Relaxed crystal structures

AuNpN (P4/nmm), relaxed in r2SCAN:
{"group": "P4/nmm", "origin": 2, "cell": {"a": 3.903, "c": 7.151}, "sites": [["Au", "2c", 0.25, 0.25, 0.4167], ["Np", "2c", 0.25, 0.25, 0.8458], ["N", "2a", 0.75, 0.25, 0]]}

Np2Rh3As (R-3m), relaxed in r2SCAN:
{"group": "R-3m", "cell": {"a": 5.595, "c": 11.919}, "sites": [["Np", "6c", 0, 0, 0.3743], ["Rh", "9d", 0.5, 0, 0.5], ["As", "3a", 0, 0, 0]]}

Np2Ru3Si (R-3m), relaxed in r2SCAN:
{"group": "R-3m", "cell": {"a": 5.542, "c": 11.521}, "sites": [["Np", "6c", 0, 0, 0.3709], ["Ru", "9d", 0.5, 0, 0.5], ["Si", "3a", 0, 0, 0]]}

Rb2Np3Te6 (C2/m), relaxed in r2SCAN:
{"group": "C2/m", "cell": {"a": 7.825, "b": 13.615, "c": 9.095, "beta": 106.72}, "sites": [["Rb", "4g", 0, 0.1663, 0], ["Np", "2c", 0, 0, 0.5], ["Np", "4h", 0, 0.3331, 0.5], ["Te", "4i", 0.2668, 0, 0.3003], ["Te", "8j", 0.2344, 0.1665, 0.7001]]}

Np4Ru7Sb6 (Im-3m), relaxed in r2SCAN:
{"group": "Im-3m", "cell": {"a": 8.774}, "sites": [["Np", "8c", 0.25, 0.25, 0.25], ["Ru", "2a", 0, 0, 0], ["Ru", "12d", 0.25, 0, 0.5], ["Sb", "12e", 0.316, 0, 0]]}
